Relaxed structures from a DFT study of these cases:
- WCl5 adsorbed on amorphous Al2O3 with 7.2 OH per nm²
- the reaction WCl5 → WCl4* + Cl* on amorphous Al2O3 with 7.2 OH per nm²
- the reaction O-H* + WCl5 → O-WCl4* + HCl on amorphous Al2O3 with 7.2 OH per nm²

They can include metastable forms and reference structures, such as a clean host or a free molecule. Learned potentials proposed many of the starting structures, and made any amorphous part.

A slab (Al36Cl4H13O61W, net moment 1 μB), relaxed in r2SCAN+rVV10 with the first 52 atoms held:
115
Lattice="10.3634 0 0 -0.0736 10.699 0 0 0 30" pbc="T T F"
H 0.559 4.656 6
H 9.607 0.713 6.198
H 5.632 10.403 6.731
O 0.467 5.129 6.828
O 9.748 10.666 6.761
H 9.216 6.821 7.071
O 5.081 10.394 7.52
H 5.85 3.325 7.611
H 1.074 0.032 7.696
O 8.667 6.339 7.703
O 9.895 2.857 7.856
O 7.309 9.059 7.923
O 7.394 1.112 8.008
O 5.21 2.731 8.013
O 2.407 3.369 8.13
Al 9.449 4.684 8.081
Al 1.776 5.05 8.104
O 2.843 6.349 8.106
Al 8.641 10.293 8.097
O 1.708 0.529 8.281
Al 1.059 2.227 8.485
Al 5.694 1.061 8.626
O 7.882 4.029 8.639
O 9.609 8.793 8.656
Al 8.473 2.212 8.85
Al 5.698 9.097 8.78
Al 8.071 7.672 8.858
O 3.776 9.044 9.201
Al 3.864 3.176 9.336
O 0.419 4.942 9.326
O 9.387 0.712 9.424
Al 3.141 7.388 9.432
O 4.031 1.361 9.509
O 6.329 7.542 9.528
Al 2.936 10.63 9.5
O 5.972 10.427 9.972
Al 6.879 4.149 10.114
O 0.801 2.328 10.245
O 5.134 4.168 10.174
Al 10.305 8.272 10.16
O 1.593 7.613 10.329
O 9.011 7.104 10.36
O 7.605 2.534 10.503
O 2.728 4.054 10.619
Al 0.226 0.58 10.739
O 4.096 6.629 10.674
Al 0.954 4.024 10.782
O 1.936 10.629 10.955
O 7.274 5.504 11.122
Al 5.875 6.843 11.183
O 9.971 9.604 11.252
Al 4.009 4.947 11.604
Al 5.883 10.113 11.639
Al 8.887 5.927 11.699
O 10.061 4.553 11.951
Al 8.012 1.815 12.092
Al 1.999 7.268 12.077
O 9.741 1.315 12.224
O 6.38 8.45 12.197
O 4.389 10.532 12.509
O 6.879 0.549 12.576
O 2.487 5.656 12.574
O 5.237 5.974 12.617
O 0.299 7.444 12.683
Al 2.551 10.418 12.679
O 4.515 3.569 12.772
Al 10.1 9.137 12.894
O 2.743 8.55 13.046
O 7.62 3.117 13.174
O 2.32 1.423 13.343
O 8.629 5.937 13.504
O 0.883 10.228 13.547
Al 0.39 1.21 13.741
Al 3.501 2.591 13.848
Al 6.012 3.337 13.788
Al 9.696 4.373 13.816
Al 7.087 8.517 13.882
Al 5.39 0.24 14.025
O 8.837 8.616 13.956
O 0.326 2.93 14.314
Al 2.283 5.362 14.322
Al 5.15 6.145 14.322
O 5.076 1.902 14.495
O 0.564 5.526 14.539
Al 9.982 7.056 14.46
H 1.253 3.256 14.655
O 2.653 3.755 14.809
O 6.503 7.154 14.803
O 6.65 10.004 14.79
O 6.059 4.724 14.914
O 3.514 6.597 14.863
Al 2.872 8.328 14.87
O 3.941 9.889 14.945
O 9.405 0.952 14.978
Al 7.658 5.645 15.094
O 1.054 8.04 15.235
O 8.654 4.145 15.323
Al 8.051 10.659 15.715
Al 9.12 2.536 15.913
O 8.878 6.756 15.928
H 4.084 10.119 15.884
H 0.876 8.09 16.191
H 8.6 7.603 16.348
O 7.589 1.56 16.407
O 3.087 8.385 16.784
O 8.487 9.376 16.782
H 6.98 1.723 17.13
O 10.075 2.624 17.325
H 9.119 9.499 17.495
H 0.128 3.441 17.595
Cl 1.547 0.415 17.884
Cl 4.667 10.629 17.994
W 2.724 9.266 18.239
Cl 0.716 8.078 18.591
Cl 3.495 8.568 20.252

A slab (Al36Cl5H14O61W, net moment 1 μB), relaxed in r2SCAN+rVV10 with the first 52 atoms held:
117
Lattice="10.3634 0 0 -0.0736 10.699 0 0 0 30" pbc="T T F"
H 0.559 4.656 6
H 9.607 0.713 6.198
H 5.632 10.403 6.731
O 0.467 5.129 6.828
O 9.748 10.666 6.761
H 9.216 6.821 7.071
O 5.081 10.394 7.52
H 5.85 3.325 7.611
H 1.074 0.032 7.696
O 8.667 6.339 7.703
O 9.895 2.857 7.856
O 7.309 9.059 7.923
O 7.394 1.112 8.008
O 5.21 2.731 8.013
O 2.407 3.369 8.13
Al 9.449 4.684 8.081
Al 1.776 5.05 8.104
O 2.843 6.349 8.106
Al 8.641 10.293 8.097
O 1.708 0.529 8.281
Al 1.059 2.227 8.485
Al 5.694 1.061 8.626
O 7.882 4.029 8.639
O 9.609 8.793 8.656
Al 8.473 2.212 8.85
Al 5.698 9.097 8.78
Al 8.071 7.672 8.858
O 3.776 9.044 9.201
Al 3.864 3.176 9.336
O 0.419 4.942 9.326
O 9.387 0.712 9.424
Al 3.141 7.388 9.432
O 4.031 1.361 9.509
O 6.329 7.542 9.528
Al 2.936 10.63 9.5
O 5.972 10.427 9.972
Al 6.879 4.149 10.114
O 0.801 2.328 10.245
O 5.134 4.168 10.174
Al 10.305 8.272 10.16
O 1.593 7.613 10.329
O 9.011 7.104 10.36
O 7.605 2.534 10.503
O 2.728 4.054 10.619
Al 0.226 0.58 10.739
O 4.096 6.629 10.674
Al 0.954 4.024 10.782
O 1.936 10.629 10.955
O 7.274 5.504 11.122
Al 5.875 6.843 11.183
O 9.971 9.604 11.252
Al 4.009 4.947 11.604
Al 5.905 10.103 11.645
Al 8.881 5.936 11.707
O 10.062 4.556 11.949
Al 8.013 1.797 12.078
Al 2.007 7.292 12.082
O 9.742 1.315 12.205
O 6.386 8.423 12.202
O 4.403 10.54 12.494
O 6.929 0.503 12.585
O 2.477 5.66 12.569
O 5.239 5.985 12.625
O 0.309 7.494 12.686
Al 2.564 10.398 12.682
O 4.492 3.601 12.794
Al 10.101 9.176 12.912
O 2.778 8.541 13.061
O 7.595 3.063 13.185
O 2.305 1.463 13.281
O 8.668 6.029 13.49
O 0.914 10.256 13.523
Al 0.421 1.254 13.694
Al 3.516 2.557 13.794
Al 6.01 3.342 13.801
Al 9.688 4.411 13.813
Al 7.081 8.429 13.876
O 8.825 8.71 14.03
Al 5.342 0.211 14.05
Al 2.276 5.412 14.308
Al 5.172 6.135 14.334
O 0.181 2.899 14.379
Al 9.974 7.047 14.408
O 5.062 1.897 14.473
O 0.574 5.528 14.55
O 2.591 3.722 14.801
O 6.596 9.929 14.781
O 9.483 0.819 14.945
H 1.642 3.365 14.871
O 5.986 4.688 14.936
O 3.524 6.562 14.872
O 6.53 7.115 14.897
Al 2.872 8.341 14.933
O 3.86 10.021 14.907
O 1.018 8.042 15.172
O 8.618 4.17 15.253
Al 7.548 5.565 15.504
Al 8.057 10.605 15.535
Al 9.14 2.517 15.65
H 3.855 10.093 15.881
O 8.949 6.858 15.984
H 0.96 8.202 16.124
O 7.629 1.484 16.274
H 8.624 8.301 16.505
H 9.486 6.432 16.7
O 3.043 8.6 16.683
O 8.503 9.298 16.762
H 7.252 1.694 17.143
O 9.728 2.914 17.292
H 3.116 7.879 17.308
Cl 7.278 5.051 17.719
H 8.448 9.398 17.719
Cl 0.424 5.615 18.128
W 9.439 3.741 18.852
Cl 7.9 2.013 19.411
Cl 0.786 2.832 20.012
Cl 8.638 5.007 20.601

A slab (Al36H14O61), relaxed in r2SCAN+rVV10 with the first 52 atoms held:
111
Lattice="10.3634 0 0 -0.0736 10.699 0 0 0 30" pbc="T T F"
H 0.559 4.656 6
H 9.607 0.713 6.198
H 5.632 10.403 6.731
O 0.467 5.129 6.828
O 9.748 10.666 6.761
H 9.216 6.821 7.071
O 5.081 10.394 7.52
H 5.85 3.325 7.611
H 1.074 0.032 7.696
O 8.667 6.339 7.703
O 9.895 2.857 7.856
O 7.309 9.059 7.923
O 7.394 1.112 8.008
O 5.21 2.731 8.013
O 2.407 3.369 8.13
Al 9.449 4.684 8.081
Al 1.776 5.05 8.104
O 2.843 6.349 8.106
Al 8.641 10.293 8.097
O 1.708 0.529 8.281
Al 1.059 2.227 8.485
Al 5.694 1.061 8.626
O 7.882 4.029 8.639
O 9.609 8.793 8.656
Al 8.473 2.212 8.85
Al 5.698 9.097 8.78
Al 8.071 7.672 8.858
O 3.776 9.044 9.201
Al 3.864 3.176 9.336
O 0.419 4.942 9.326
O 9.387 0.712 9.424
Al 3.141 7.388 9.432
O 4.031 1.361 9.509
O 6.329 7.542 9.528
Al 2.936 10.63 9.5
O 5.972 10.427 9.972
Al 6.879 4.149 10.114
O 0.801 2.328 10.245
O 5.134 4.168 10.174
Al 10.305 8.272 10.16
O 1.593 7.613 10.329
O 9.011 7.104 10.36
O 7.605 2.534 10.503
O 2.728 4.054 10.619
Al 0.226 0.58 10.739
O 4.096 6.629 10.674
Al 0.954 4.024 10.782
O 1.936 10.629 10.955
O 7.274 5.504 11.122
Al 5.875 6.843 11.183
O 9.971 9.604 11.252
Al 4.009 4.947 11.604
Al 5.879 10.118 11.642
Al 8.895 5.927 11.699
O 10.073 4.558 11.958
Al 8.002 1.816 12.094
Al 1.992 7.277 12.081
O 9.725 1.319 12.195
O 6.372 8.452 12.202
O 4.381 10.54 12.499
O 6.872 0.549 12.585
O 2.477 5.652 12.569
O 5.233 5.978 12.622
O 0.279 7.431 12.66
Al 2.547 10.399 12.691
O 4.48 3.6 12.803
Al 10.1 9.137 12.902
O 2.736 8.532 13.077
O 7.586 3.125 13.164
O 2.296 1.441 13.294
O 8.631 5.929 13.505
O 0.882 10.244 13.531
Al 0.367 1.235 13.71
Al 3.499 2.546 13.797
Al 5.997 3.336 13.799
Al 9.723 4.352 13.829
Al 7.078 8.523 13.885
Al 5.366 0.23 14.04
O 8.83 8.585 13.967
Al 2.268 5.393 14.301
Al 5.138 6.165 14.325
O 0.235 2.899 14.353
Al 9.949 7.059 14.439
O 5.054 1.909 14.491
O 0.568 5.543 14.562
O 2.589 3.716 14.809
O 6.524 7.137 14.798
O 6.63 9.996 14.805
O 9.399 0.865 14.914
H 1.629 3.342 14.86
O 6.02 4.721 14.92
O 3.492 6.565 14.884
O 3.887 10.004 14.9
Al 2.834 8.356 14.954
Al 7.635 5.6 15.056
O 0.958 8.067 15.196
O 8.649 4.146 15.338
Al 8.048 10.669 15.721
Al 9.259 2.514 15.783
H 0.688 8.61 15.949
H 3.893 10.09 15.87
O 8.866 6.69 15.963
O 7.639 1.611 16.346
H 9.381 6.139 16.567
O 3.062 8.642 16.686
H 8.407 8.635 16.864
O 8.592 9.575 16.914
H 7.129 1.834 17.125
O 10.219 2.667 17.205
H 2.838 7.98 17.338
H 10.343 1.937 17.81
